Relaxed structures: amorphous SiO2/HfO2 with an oxide layer of 50% B and 50% Na

Each slab has the added oxide between SiO2 below and HfO2 above. Learned potentials melted, quenched and relaxed it. DFT then relaxed only its middle, for up to 12 steps.

A slab (B4Hf24Na4O104Si24), relaxed in r2SCAN:
160
Lattice="10.5 0 0 0 10.5 0 0 0 28" pbc="T T F"
O 7.79 6.24 5.037
O 10.41 6.859 5.027
O 4.939 6.402 5.089
O 6.233 4.165 5.262
O 9.533 4.225 5.368
O 2.525 7.428 5.412
O 0.733 9.463 5.399
O 2.498 0.951 5.577
Si 6.339 5.727 5.593
Si 9.263 5.832 5.62
O 10.414 1.648 5.684
O 7.831 2.153 5.659
Si 0.988 7.881 5.748
O 5.089 1.95 5.821
Si 1.001 0.464 6.025
Si 6.422 2.822 6.13
Si 9.294 2.764 6.093
Si 3.802 6.824 6.204
Si 3.625 1.691 6.489
O 2.949 3.075 6.976
O 3.467 5.588 7.238
O 6.349 5.993 7.199
O 9.305 6.053 7.244
O 4.55 7.909 7.169
O 0.857 7.606 7.35
O 0.977 0.293 7.631
O 1.061 4.887 7.587
O 3.947 0.714 7.722
O 9.174 3.035 7.717
O 6.599 3.22 7.717
O 7.126 8.416 7.674
Si 2.572 4.368 7.85
Si 5.906 7.375 7.904
Si 0.24 6.236 7.98
O 9.079 9.995 8.363
O 6.504 0.295 8.467
Si 7.905 3.385 8.694
Si 7.565 9.588 8.693
Si 4.974 0.549 8.927
Si 0.053 10.425 8.885
O 2.687 3.95 9.426
O 8.062 4.817 9.505
O 5.658 7.173 9.487
O 0.303 6.401 9.561
O 10.372 1.222 9.819
O 0.792 9.297 9.775
O 4.464 9.763 9.764
O 4.898 1.841 9.892
O 7.768 2.33 9.92
O 7.418 9.013 10.219
Si 6.436 7.82 10.755
Si 2.35 3.753 11.025
Si 8.156 5.291 11.086
Si 0.517 6.207 11.158
Si 4.186 9.559 11.341
Si 0.094 1.457 11.402
O 1.198 2.657 11.44
O 7.305 6.633 11.404
Si 1.15 9.13 11.353
Si 4.772 1.941 11.506
Si 7.732 2.498 11.53
O 1.787 5.226 11.483
O 9.659 5.487 11.622
O 2.739 8.948 11.597
O 3.735 3.188 11.742
O 0.563 7.691 11.814
O 5.35 8.479 11.807
O 0.611 0.028 12.043
O 7.623 4.051 11.971
O 4.222 0.511 12.067
O 9.135 1.843 12.067
O 6.299 1.97 12.116
Na 4.998 7.725 14.099
O 6.029 5.709 14.492
O 3.681 5.905 14.531
Na 6.898 3.679 14.757
B 4.856 5.219 14.9
O 1.362 7.721 15.009
O 4.74 4.074 15.693
O 0.727 4.773 15.702
O 8.737 4.37 15.798
Hf 2.233 6.31 15.778
O 7.647 9.141 15.768
Na 10.44 9.126 15.788
O 5.172 9.277 15.769
Na 7.512 6.664 15.863
B 6.442 9.636 16.13
B 9.96 4.767 16.194
O 3.28 7.414 17.299
O 9.47 7.594 17.445
O 6.469 10.377 17.356
O 2.82 4.984 17.537
O 2.853 2.46 17.631
O 6.459 2.585 17.555
O 6.472 5.085 17.586
O 9.968 5.064 17.597
O 9.81 10.309 17.633
O 9.953 2.612 17.71
Hf 4.7 3.859 17.707
O 6.356 7.831 17.772
Hf 4.577 8.965 17.796
Hf 8.121 3.862 17.927
Hf 8.218 9.132 17.921
Hf 1.198 3.79 18.041
O 2.581 9.791 18.117
B 1.583 9.42 18.993
O 4.684 0.075 19.128
Hf 6.384 1.243 19.088
Hf 9.822 1.151 19.107
Hf 2.973 6.427 19.103
Hf 9.828 6.559 19.091
Hf 2.942 1.204 19.172
Hf 6.402 6.431 19.163
O 4.643 5.288 19.265
O 8.039 0.089 19.417
O 8.209 5.336 19.363
O 1.146 5.448 19.355
O 1.291 8.126 19.42
O 4.657 2.581 19.534
O 1.086 0.04 19.625
O 1.207 2.59 19.635
O 8.12 2.612 19.572
O 4.549 7.849 19.591
O 8.189 7.878 19.641
O 2.898 1.487 21.257
O 6.396 1.486 21.256
O 9.897 1.486 21.258
O 2.895 6.736 21.258
O 6.397 6.736 21.26
O 9.897 6.736 21.26
O 2.9 4.012 21.45
O 6.397 4.011 21.453
O 9.898 4.009 21.456
O 2.898 9.261 21.453
O 6.4 9.261 21.452
O 9.897 9.26 21.457
Hf 1.149 2.897 21.741
Hf 4.648 2.897 21.741
Hf 8.146 2.898 21.741
Hf 1.148 8.147 21.744
Hf 4.647 8.148 21.742
Hf 8.147 8.147 21.746
Hf 2.899 0.234 22.84
Hf 6.398 0.232 22.84
Hf 9.898 0.232 22.841
Hf 2.899 5.481 22.84
Hf 6.397 5.482 22.842
Hf 9.899 5.482 22.842
O 1.148 1.524 23.211
O 4.647 1.525 23.213
O 8.144 1.524 23.212
O 1.148 6.772 23.215
O 4.644 6.775 23.212
O 8.147 6.774 23.217
O 1.151 4.332 23.266
O 4.648 4.334 23.269
O 8.146 4.335 23.266
O 1.148 9.585 23.267
O 4.649 9.585 23.266
O 8.147 9.585 23.271

A slab (B4Hf24Na4O104Si24), relaxed in r2SCAN:
160
Lattice="10.5 0 0 0 10.5 0 0 0 28" pbc="T T F"
O 8.519 3.264 5.136
O 7.074 5.351 5.066
O 4.987 6.878 5.225
O 9.658 9.838 5.257
O 0.181 1.954 5.405
O 0.359 4.674 5.417
O 10.15 7.222 5.428
O 5.812 2.971 5.504
O 3.707 4.437 5.54
O 2.232 6.563 5.495
O 7.643 7.976 5.506
Si 7.146 3.866 5.734
Si 6.57 6.749 5.716
Si 9.993 3.36 5.828
Si 3.713 6.039 5.888
Si 9.18 8.419 5.933
Si 0.732 6.16 5.997
Si 0.029 0.477 6.056
O 3.584 1.677 6.149
Si 4.358 3.107 6.237
O 1.559 10.446 6.265
Si 2.772 0.63 7.107
O 6.54 6.491 7.304
O 9.819 3.483 7.439
O 7.267 3.893 7.359
O 9.779 0.637 7.501
O 3.912 6.239 7.492
O 0.684 6.24 7.627
O 9.44 8.628 7.552
O 3.672 9.899 7.709
O 4.418 3.445 7.808
O 2.139 1.494 8.335
Si 8.556 4.02 8.314
Si 5.299 6.483 8.316
O 8.817 5.601 8.637
Si 9.726 9.904 8.577
O 5.274 7.985 8.935
Si 10.314 6.174 8.984
Si 4.245 9.232 9.058
Si 4.491 3.885 9.356
O 5.449 5.255 9.399
O 0.621 10.13 9.435
O 8.442 3.108 9.65
O 8.463 9.995 9.594
Si 1.433 1.038 9.723
O 10.33 7.567 9.847
O 4.967 10.457 9.821
O 2.999 8.648 9.903
O 0.43 5.088 10.015
O 3.126 4.318 10.096
O 4.982 2.55 10.159
O 0.335 2.075 10.264
O 2.711 1.016 10.747
Si 4.349 1.167 10.713
Si 9.382 2.504 10.844
Si 8.331 10.128 11.226
Si 3.022 8.09 11.421
O 8.672 1.21 11.537
O 3.373 6.527 11.485
Si 10.471 7.876 11.466
Si 0.21 4.956 11.621
Si 3.154 4.892 11.653
O 9.444 9.077 11.799
O 6.879 9.731 11.835
O 9.661 3.737 11.884
O 1.487 8.294 11.95
O 4.895 0.884 12.224
Na 5.764 6.146 12.233
O 10.156 6.413 12.162
O 4.272 8.816 12.183
O 1.654 4.661 12.267
O 4.356 4.35 12.498
Si 5.453 9.874 12.651
O 7.08 7.144 13.615
Na 5 2.666 13.667
O 5.595 9.792 14.226
O 9.88 8.43 14.464
O 9.722 0.331 14.691
B 10.483 9.626 14.727
O 10.039 2.726 14.843
Na 1.278 7.079 14.876
Hf 8.21 7.377 15
B 10.285 4.107 15.083
O 9.166 4.957 15.135
O 1.302 9.703 15.057
O 1.042 4.565 15.29
B 10.058 1.496 15.382
O 4.701 1.508 15.606
O 7.501 9.033 16.02
B 3.635 2.178 16.112
Hf 5.49 10.046 16.188
O 3.52 3.506 16.407
O 10.277 1.23 16.746
O 7.312 6.428 16.689
O 3.596 9.262 16.665
O 2.669 1.4 16.773
O 3.175 6.32 16.864
O 6.897 0.761 17.035
Na 5.244 4.917 16.958
O 0.03 6.413 16.956
Hf 1.794 10.054 17.016
Hf 1.714 4.927 17.235
Hf 8.766 5.03 17.191
O 10.414 9.186 17.199
Hf 8.655 10.149 17.318
O 7.538 3.57 17.497
O 10.315 3.852 17.574
O 5.552 8.632 17.87
Hf 3.667 7.621 18.251
Hf 6.689 2.129 18.535
Hf 6.941 7.371 18.508
Hf 0.075 7.606 18.532
O 1.907 8.606 18.502
Hf 0.156 2.2 18.573
Hf 3.527 2.259 18.567
O 5.125 3.368 18.603
O 1.891 3.425 18.691
O 8.487 8.722 18.688
O 1.602 0.8 18.93
O 8.75 1.111 18.913
O 5.032 0.84 18.962
O 1.579 6.115 18.985
O 8.698 6.093 18.963
O 5.207 6.318 18.959
O 3.416 2.067 20.621
O 6.921 2.063 20.621
O 10.418 2.067 20.624
O 3.415 7.318 20.623
O 6.92 7.314 20.618
O 10.421 7.315 20.618
O 3.419 4.788 20.817
O 6.919 4.786 20.811
O 10.42 4.787 20.82
O 3.418 10.039 20.82
O 6.92 10.036 20.814
O 10.418 10.038 20.815
Hf 1.667 0.653 21.106
Hf 5.17 0.651 21.103
Hf 8.669 0.653 21.105
Hf 1.67 5.903 21.106
Hf 5.169 5.902 21.102
Hf 8.67 5.901 21.101
Hf 3.419 3.315 22.206
Hf 6.919 3.316 22.204
Hf 10.418 3.315 22.21
Hf 3.418 8.566 22.208
Hf 6.92 8.564 22.204
Hf 10.418 8.565 22.204
O 1.669 2.021 22.581
O 5.168 2.019 22.575
O 8.669 2.021 22.58
O 1.669 4.463 22.634
O 5.17 4.461 22.629
O 8.665 4.463 22.631
O 1.667 7.27 22.581
O 5.171 7.268 22.576
O 8.67 7.27 22.574
O 1.666 9.713 22.632
O 5.17 9.71 22.63
O 8.668 9.712 22.631

A slab (B4Hf24Na4O104Si24), relaxed in r2SCAN:
160
Lattice="10.5 0 0 0 10.5 0 0 0 28" pbc="T T F"
O 1.726 0.815 5.066
O 8.563 4.352 5.119
O 8.873 7.211 5.199
O 9.904 9.843 5.187
O 4.494 1.259 5.265
O 7.326 1.817 5.39
O 9.898 2.016 5.424
O 2.766 3.223 5.447
Si 0.227 0.651 5.728
O 5.592 3.574 5.671
O 6.58 5.995 5.728
Si 2.967 1.622 5.758
Si 8.563 2.838 5.805
Si 8.208 5.837 5.775
Si 5.797 2.002 5.933
O 1.761 5.754 5.952
Si 9.53 8.482 6.015
Si 2.728 4.519 6.401
Si 5.654 4.928 6.536
O 0.451 7.987 6.569
O 4.114 5.325 6.662
Si 1.43 6.865 7.103
O 8.553 8.902 7.228
O 0.432 0.506 7.344
O 8.64 5.703 7.346
O 2.876 1.287 7.352
O 8.455 3.114 7.419
O 5.712 1.647 7.503
O 2.737 7.598 7.733
O 2.188 3.916 7.816
O 6.353 4.644 7.983
Si 7.969 4.474 8.193
Si 1.719 0.686 8.327
O 0.811 6.047 8.355
O 6.681 10.021 8.646
Si 8.082 9.222 8.725
Si 5.956 0.96 8.959
Si 1.649 4.823 9.035
O 2.28 9.838 8.976
Si 2.858 8.363 9.152
O 0.918 1.444 9.503
O 9.244 10.161 9.528
O 7.939 7.9 9.632
O 8.332 4.2 9.712
O 4.404 8.315 9.654
O 6.852 2.015 9.784
O 2.978 5.333 9.848
O 4.703 0.731 9.965
O 0.685 4.136 10.116
Si 10.148 0.776 10.314
O 2.01 7.661 10.38
Si 7.91 2.88 10.582
O 9.208 1.987 10.796
Si 2.692 6.343 11.09
Si 7.616 7.559 11.188
O 7.279 5.983 11.277
Si 4.695 8.3 11.266
Si 4.322 0.702 11.592
O 6.267 8.394 11.607
O 0.402 0.389 11.715
O 2.876 1.458 11.691
Si 0.604 4.38 11.719
O 4.011 6.918 11.835
O 3.977 9.59 11.931
O 7.461 3.504 12.021
O 9.675 4.998 12.145
O 1.697 5.554 12.091
O 8.777 7.888 12.241
Si 8.027 4.999 12.338
Si 1.441 1.443 12.428
O 0.91 2.993 12.471
O 5.371 1.235 12.635
O 7.877 5.614 13.798
Na 2.179 8.419 13.79
O 1.593 0.989 13.964
Na 4.881 3.074 14.026
Hf 9.273 7.108 14.025
Na 6.396 10.148 13.973
O 10.289 9.203 14.124
O 0.734 6.762 14.589
B 9.558 10.09 14.636
O 3.921 7.571 14.912
O 8.818 0.478 15.167
O 3.863 5.09 15.242
O 8.2 8.081 15.28
B 4.058 6.435 15.534
B 0.583 5.968 15.672
O 3.916 1.233 15.779
O 9.832 5.36 15.763
Hf 1.845 1.301 15.875
O 0.044 1.919 16.711
O 1.512 5.894 16.717
B 4.541 1.761 16.84
O 5.002 3.08 16.818
O 1.764 10.119 16.822
Na 3.233 8.467 16.925
O 2.246 2.989 17
O 4.292 6.481 17.034
O 7.107 10.052 17.082
O 7.808 3.027 17.168
Hf 3.478 4.578 17.215
O 7.094 6.414 17.155
Hf 8.218 8.262 17.236
Hf 8.727 1.078 17.366
Hf 8.588 4.974 17.355
O 9.635 9.659 17.614
O 9.559 6.89 17.941
O 4.85 1.141 18.036
O 10.126 4.474 18.522
Hf 0.827 2.81 18.551
Hf 6.242 3.076 18.574
Hf 0.821 6.309 18.627
Hf 5.693 6.606 18.592
O 4.744 8.432 18.623
Hf 0.844 10.083 18.611
O 4.865 4.683 18.744
Hf 5.904 9.998 18.683
O 9.956 1.286 18.975
O 2.148 4.722 19.026
O 1.647 8.18 18.972
O 2.04 1.197 19.112
O 7.265 1.259 19.073
O 7.381 4.712 19.102
O 7.234 8.253 19.083
O 0.875 2.968 20.727
O 6.125 2.968 20.733
O 0.873 6.469 20.729
O 6.123 6.47 20.734
O 0.873 9.967 20.728
O 6.122 9.969 20.734
O 3.404 2.969 20.927
O 8.652 2.969 20.931
O 3.402 6.468 20.927
O 8.65 6.472 20.931
O 3.401 9.969 20.928
O 8.65 9.97 20.931
Hf 2.29 1.219 21.211
Hf 7.539 1.22 21.219
Hf 2.291 4.717 21.212
Hf 7.541 4.72 21.217
Hf 2.289 8.218 21.212
Hf 7.537 8.22 21.221
Hf 4.876 2.967 22.317
Hf 10.128 2.968 22.315
Hf 4.873 6.467 22.318
Hf 10.126 6.469 22.315
Hf 4.873 9.968 22.318
Hf 10.126 9.968 22.315
O 0.921 1.22 22.683
O 3.728 1.219 22.741
O 6.17 1.218 22.691
O 8.981 1.22 22.744
O 0.922 4.716 22.683
O 3.73 4.718 22.742
O 6.17 4.718 22.688
O 8.982 4.721 22.743
O 0.921 8.219 22.686
O 3.728 8.219 22.74
O 6.169 8.219 22.693
O 8.981 8.221 22.744

A slab (B4Hf24Na4O104Si24), relaxed in r2SCAN:
160
Lattice="10.5 0 0 0 10.5 0 0 0 28" pbc="T T F"
O 0.976 9.902 5.143
O 9.453 1.031 5.151
O 2.692 1.472 5.163
O 9.105 8.671 5.35
O 3.424 9.337 5.336
O 3.265 4.152 5.386
O 4.354 6.725 5.409
O 8.498 3.562 5.532
Si 9.963 10.041 5.662
O 0.69 3.065 5.781
O 5.934 4.643 5.821
Si 2.359 10.477 5.758
Si 9.647 2.476 5.946
Si 2.338 2.895 5.913
O 8.193 6.123 5.876
Si 4.397 5.188 6.024
Si 4.208 8.184 6.156
Si 7.524 4.675 6.261
O 5.645 8.907 6.434
Si 8.807 7.499 6.483
O 10.143 7.243 7.346
O 9.979 10.101 7.285
O 2.252 0.192 7.39
O 9.347 2.107 7.509
O 2.799 2.696 7.47
O 3.351 7.867 7.509
O 7.481 0.161 7.636
O 3.961 5.355 7.592
O 7.769 8.031 7.59
Si 6.704 9.219 7.62
O 7.533 4.379 7.847
Si 9.003 0.622 8.066
Si 2.952 1.328 8.335
Si 3.072 6.487 8.345
O 1.5 6.109 8.478
O 4.458 0.77 8.598
Si 0.116 6.843 8.795
O 5.888 9.074 9.009
Si 7.29 3.755 9.317
O 6.818 2.18 9.45
O 9.679 5.747 9.48
O 9.373 0.614 9.636
Si 4.853 10.113 9.652
O 2.225 1.544 9.774
O 0.155 8.116 9.77
O 3.484 6.8 9.904
O 0.872 3.745 9.977
O 6.098 4.617 10.021
O 3.627 3.621 10.244
O 8.644 3.636 10.208
O 3.533 9.405 10.231
Si 10.002 4.479 10.424
Si 2.166 2.977 10.583
O 5.568 0.312 10.922
Si 6.579 1.584 10.96
Si 3.275 7.978 10.999
Si 4.977 4.031 11.06
Si 9.429 0.622 11.262
Si 0.22 8.285 11.389
O 7.901 1.021 11.697
O 1.818 8.161 11.69
O 9.963 9.668 11.733
O 5.737 2.727 11.75
O 10.406 1.623 12.049
O 10.164 4.874 11.964
O 2.053 2.886 12.19
O 4.511 5.069 12.167
O 4.36 7.964 12.168
O 9.93 7.209 12.261
Na 3.984 10.462 12.558
B 9.805 5.936 12.77
Si 0.911 2.248 13.2
B 4.98 7.944 13.42
Si 4.754 5.291 13.765
O 5.499 6.761 13.867
O 1.776 1.096 14.038
O 9.285 5.738 13.977
O 5.061 9.103 14.102
O 4.135 1.519 14.215
O 0.11 3.11 14.268
O 5.689 4.126 14.294
O 3.396 5.345 14.612
B 3.001 0.932 14.698
O 7.811 2.502 14.88
O 1.522 7.362 15.026
Hf 5.84 2.32 15.11
Hf 8.817 4.157 15.2
Na 8.791 7.391 15.468
O 3.098 0.076 15.769
Na 9.188 0.69 15.766
O 6.416 0.466 16.048
O 7.439 5.415 16.035
B 1.114 8.174 16.019
Hf 5.136 9.39 16.173
Na 1.247 3.034 16.286
Hf 2.819 6.292 16.26
O 4.518 7.476 16.381
O 10.421 8.695 16.361
O 6.899 8.279 16.827
O 5.305 2.701 16.926
O 9.691 4.115 16.904
Hf 6.108 6.341 17.096
O 2.053 8.184 17.127
O 0.71 1.034 17.173
O 1.624 5.023 17.172
O 4.418 5.242 17.52
Hf 2.614 0.501 17.813
O 8.376 1.466 17.817
O 4.56 10.366 17.854
Hf 6.459 1.124 18.095
O 2.997 2.389 18.17
O 9.425 6.89 18.258
Hf 0.102 4.905 18.485
Hf 0.508 8.227 18.512
Hf 4.398 3.646 18.624
Hf 7.908 8.279 18.689
Hf 10.051 1.134 18.782
O 9.472 9.58 18.82
O 6.683 6.595 18.971
O 6.797 9.928 19.122
O 1.447 10.028 19.137
O 6.13 2.838 19.179
O 0.394 2.991 19.157
O 1.248 6.474 19.198
O 2.825 1.172 20.764
O 8.075 1.171 20.765
O 2.824 4.666 20.762
O 8.074 4.668 20.766
O 2.823 8.171 20.759
O 8.072 8.169 20.764
O 0.297 1.175 20.96
O 5.546 1.167 20.953
O 0.295 4.67 20.957
O 5.546 4.664 20.958
O 0.295 8.171 20.959
O 5.545 8.165 20.956
Hf 1.414 2.922 21.248
Hf 6.664 2.916 21.246
Hf 1.409 6.42 21.243
Hf 6.66 6.416 21.247
Hf 1.411 9.922 21.246
Hf 6.662 9.917 21.246
Hf 4.079 1.166 22.347
Hf 4.075 4.663 22.347
Hf 4.073 8.165 22.344
Hf 9.323 8.169 22.349
Hf 9.327 1.171 22.351
Hf 9.327 4.668 22.35
O 2.783 2.92 22.723
O 8.033 2.919 22.723
O 2.779 6.421 22.715
O 8.029 6.422 22.722
O 2.781 9.917 22.719
O 8.03 9.92 22.721
O 5.225 2.913 22.772
O 10.475 2.922 22.776
O 5.22 6.414 22.771
O 10.471 6.418 22.772
O 5.223 9.916 22.768
O 10.472 9.921 22.771

A slab (B4Hf24Na4O104Si24), relaxed in r2SCAN:
160
Lattice="10.5 0 0 0 10.5 0 0 0 28" pbc="T T F"
O 9.097 1.572 5.05
O 8.231 4.339 5.139
O 7.171 6.848 5.14
O 8.261 9.441 5.196
O 0.413 10.182 5.439
Si 9.341 0.075 5.701
Si 8.939 3.014 5.842
O 5.529 4.785 5.811
Si 7.1 5.345 5.821
Si 7.196 8.347 5.828
O 5.653 8.899 5.846
O 3.192 10.084 5.791
O 5.599 0.946 6.024
O 2.897 3.779 6.263
O 10.487 3.394 6.353
Si 4.717 10.113 6.411
Si 1.708 10.411 6.423
O 1.726 1.472 6.862
O 7.702 2.66 6.866
Si 1.526 3.075 6.927
Si 4.393 4.19 6.869
Si 6.295 1.896 7.163
O 9.164 0.213 7.319
O 7.541 5.536 7.38
O 7.702 8.119 7.357
O 5.116 2.912 7.565
O 1.435 9.415 7.679
O 4.487 10.1 8.02
O 4.138 5.215 8.102
Si 7.386 6.855 8.324
O 6.744 0.899 8.354
O 1.603 3.578 8.46
Si 8.28 0.438 8.639
O 5.848 6.997 8.823
Si 4.867 5.868 9.33
Si 1.629 9.368 9.277
O 8.417 6.937 9.542
O 8.142 9.589 9.63
O 8.886 1.552 9.679
O 1.619 7.796 9.682
Si 4.481 10.344 9.652
O 5.777 4.718 9.918
O 2.894 10.073 9.908
O 4.603 1.462 9.963
O 0.402 10.143 10.017
Si 1.53 3.748 10.067
O 1.406 5.325 10.357
O 3.834 6.486 10.376
Si 8.336 8.245 10.518
O 8.02 3.831 10.612
Si 2.237 6.659 10.624
O 0.178 3.101 10.695
O 5.359 9.524 10.655
Si 9.123 2.658 10.835
O 2.893 3.252 10.808
Si 4.181 2.343 11.228
Si 6.565 4.224 11.203
O 9.721 8.3 11.344
Si 0.047 9.683 11.526
O 7.266 7.709 11.677
O 5.551 3.1 11.79
O 2.274 6.997 12.193
Na 4.854 7.962 12.209
O 9.647 0.176 12.348
O 6.758 5.444 12.273
O 8.8 2.429 12.444
B 7.564 6.565 12.404
O 1.384 9.435 12.375
O 3.81 1.359 12.478
Na 5.913 0.093 12.574
Si 1.734 8.124 13.233
O 8.589 6.466 13.276
Si 9.015 1.144 13.479
B 3.697 1.716 13.815
O 0.461 7.446 13.926
O 7.645 0.478 13.995
Na 9.069 4.267 13.989
O 3.619 3.006 14.236
O 2.907 8.383 14.248
O 5.694 8.954 14.383
Si 9.472 7.177 14.493
O 10.005 1.551 14.679
O 3.811 0.748 14.787
O 8.794 8.508 15.01
Na 2.457 6.142 15.363
O 8.059 3.117 15.542
O 9.629 5.964 15.53
Hf 7.194 9.615 15.491
Hf 4.078 9.319 15.653
Hf 3.881 2.566 16.221
B 6.903 3.4 16.171
O 5.937 2.45 16.307
Hf 9.473 1.936 16.599
O 4.002 7.437 16.551
O 5.609 10.222 16.622
O 2.092 1.92 16.677
O 7.963 0.701 16.933
O 1.462 4.636 16.934
O 6.77 4.643 16.851
O 1.186 7.474 16.938
O 6.766 7.71 16.946
O 4.074 4.392 17.104
Hf 0.037 5.903 17.346
Hf 5.299 6.155 17.409
O 3.054 9.661 17.464
O 0.099 0.573 17.725
O 9.417 3.601 17.788
O 4.222 1.528 18.126
Hf 6.21 0.929 18.157
O 9.4 9.025 18.206
Hf 2.523 7.861 18.314
B 10.452 9.842 18.303
Hf 2.257 0.948 18.377
O 8.947 6.21 18.545
Hf 2.562 4.518 18.591
Hf 7.782 7.969 18.636
Hf 7.85 4.429 18.675
O 3.804 6.29 18.779
O 6.73 2.734 19.035
O 1.634 2.756 19.142
O 1.275 6.089 19.097
O 6.498 6.143 19.075
O 1.118 9.523 19.059
O 6.572 9.651 19.095
O 2.552 0.917 20.738
O 7.804 0.925 20.745
O 2.554 4.421 20.74
O 7.804 4.415 20.745
O 2.554 7.919 20.744
O 7.803 7.919 20.744
O 0.025 0.919 20.934
O 5.276 0.92 20.934
O 0.026 4.42 20.936
O 5.276 4.418 20.938
O 0.025 7.92 20.938
O 5.277 7.918 20.939
Hf 1.14 2.67 21.22
Hf 6.394 2.669 21.23
Hf 1.142 6.17 21.226
Hf 6.391 6.168 21.228
Hf 1.141 9.669 21.224
Hf 6.391 9.671 21.226
Hf 3.804 0.917 22.324
Hf 9.057 0.919 22.329
Hf 3.804 4.417 22.326
Hf 9.057 4.418 22.329
Hf 3.805 7.918 22.328
Hf 9.056 7.919 22.328
O 2.51 2.67 22.694
O 7.761 2.672 22.708
O 10.205 2.668 22.749
O 2.51 6.169 22.701
O 7.761 6.17 22.701
O 2.51 9.673 22.699
O 4.951 9.668 22.75
O 7.761 9.673 22.699
O 4.952 2.667 22.752
O 4.952 6.167 22.752
O 10.203 6.169 22.752
O 10.203 9.669 22.752

A slab (B4Hf24Na4O104Si24), relaxed in r2SCAN:
160
Lattice="10.5 0 0 0 10.5 0 0 0 29" pbc="T T F"
O 8.393 4.509 5.44
O 8.244 7.063 5.429
O 7.973 9.884 5.514
O 0.347 5.81 5.651
O 7.394 2.097 5.782
O 5.726 4.216 5.915
O 3.001 4.612 5.944
Si 9.213 5.822 5.966
O 9.852 1.128 6.118
Si 7.237 3.66 6.218
Si 8.248 0.815 6.29
Si 8.273 8.459 6.271
O 0.649 3.451 6.361
Si 1.443 4.853 6.454
O 4.195 2.248 6.551
Si 4.308 3.884 6.638
O 9.821 8.393 6.708
Si 0.405 1.994 6.998
O 1.873 1.411 7.249
O 1.326 9.439 7.518
Si 3.43 1.327 7.638
O 9.158 5.789 7.593
O 7.431 8.527 7.686
O 3.8 10.243 7.743
O 7.784 0.582 7.844
O 7.485 3.846 7.831
O 1.698 5.361 7.985
Si 0.031 8.687 8.11
O 4.382 4.26 8.242
O 3.086 7.684 8.305
O 10.147 2.132 8.393
Si 2.68 9.255 8.366
Si 8.338 4.94 8.689
Si 7.905 9.722 8.725
Si 1.965 6.646 8.924
O 0.535 7.417 8.981
O 3.798 1.893 9.11
O 9.495 9.501 9.055
O 7.422 5.967 9.524
Si 4.448 3.304 9.564
Si 10.089 2.807 9.838
O 9.102 4.088 9.818
O 2.338 9.844 9.864
O 1.013 3.493 10.098
O 7.051 9.654 10.082
O 5.919 3.169 10.254
O 2.525 6.282 10.382
O 3.483 3.811 10.746
O 9.691 1.713 10.947
O 5.23 6.141 10.875
Si 6.845 6.162 11.011
Si 2.077 3.2 11.256
Si 2.356 -0.001 11.378
Si 3.755 6.512 11.414
O 2.022 1.622 11.513
O 7.535 7.521 11.61
Si 7.335 9.171 11.621
Si 6.454 3.31 11.786
O 3.858 8.06 11.804
O 3.933 0.1 11.873
O 7.162 4.824 11.947
O 7.557 2.22 12.212
O 8.502 10.157 12.18
Si 8.896 1.248 12.296
O 1.499 9.742 12.459
O 1.629 4.048 12.571
O 6.077 9.37 12.582
Si 4.473 9.308 12.658
O 5.187 3.216 12.778
O 3.317 5.754 12.766
B 2.264 5.039 13.296
O 9.737 1.56 13.64
Na 8.616 4.335 13.741
Na 2.006 7.903 13.657
Na 1.768 0.933 14.009
O 3.995 9.109 14.181
Si 4.689 3.007 14.297
O 1.825 5.404 14.517
O 3.101 3.004 14.582
O 5.153 1.502 14.734
O 5.29 6.652 14.971
O 7.761 2.752 15.136
O 5.343 4.233 15.163
B 5.965 5.522 15.179
O 7.273 5.429 15.569
O 6.894 9.155 15.648
Hf 9.521 2.049 15.668
O 10.298 4.002 15.741
Hf 5.049 8.469 15.812
Hf 1.786 3.871 15.897
B 5.165 1.179 16.056
Na 9.377 6.107 16.152
O 1.125 1.876 16.309
O 4.703 0.005 16.587
O 9.451 0.268 16.617
Hf 7.076 3.623 16.776
O 0.917 7.002 16.837
B 1.801 8.074 16.884
O 5.579 2.103 16.993
O 3.181 7.974 16.955
O 1.156 9.252 17.14
Hf 7.956 9.607 17.202
O 8.699 2.674 17.58
O 2.661 4.208 17.646
O 5.609 7.806 17.721
O 5.693 4.782 17.835
O 8.509 7.745 17.899
Hf 0.997 0.711 18.013
O 8.181 5.038 18.034
O 6.851 0.102 18.365
O 2.849 0.675 18.463
Hf 6.83 6.45 18.546
Hf 4.921 0.686 18.65
Hf 0.039 7.748 18.593
Hf 4.125 4.251 18.946
Hf 9.611 3.901 18.977
Hf 3.809 7.906 19.067
O 10.35 9.793 19.186
O 0.338 2.307 19.352
O 10.434 5.759 19.366
O 1.853 7.624 19.418
O 4.981 2.535 19.467
O 4.729 6.154 19.537
O 4.814 9.466 19.737
O 7.094 6.805 20.499
O 9.479 7.809 20.704
O 8.909 3.754 20.838
O 3.748 4.216 21.081
O 3.765 0.836 21.241
O 6.378 0.834 21.19
O 9.085 0.939 21.218
O 6.276 4.281 21.2
O 3.815 7.686 21.205
Hf 10.173 9.746 21.155
O 0.993 4.309 21.424
Hf 0.324 6.305 21.407
Hf 5.255 2.562 21.576
Hf 5.361 6.096 21.607
O 1.065 0.65 21.748
Hf 10.423 2.507 21.683
Hf 5.162 9.775 21.919
O 1.087 8.253 21.954
Hf 7.936 7.517 22.278
O 5.961 8.044 22.408
Hf 7.848 4.209 22.602
O 9.24 5.942 22.614
Hf 2.541 4.311 22.726
O 8.675 9.417 22.717
Hf 7.715 0.896 22.755
Hf 2.641 1.032 22.887
Hf 2.781 7.658 22.863
O 3.888 2.633 23.117
O 6.609 2.648 23.085
O 3.966 5.924 23.126
O 6.81 5.883 23.104
O 9.084 2.566 23.236
O 1.512 6.067 23.168
O 1.41 2.641 23.289
O 3.342 9.613 23.312
O 6.099 10.453 23.494
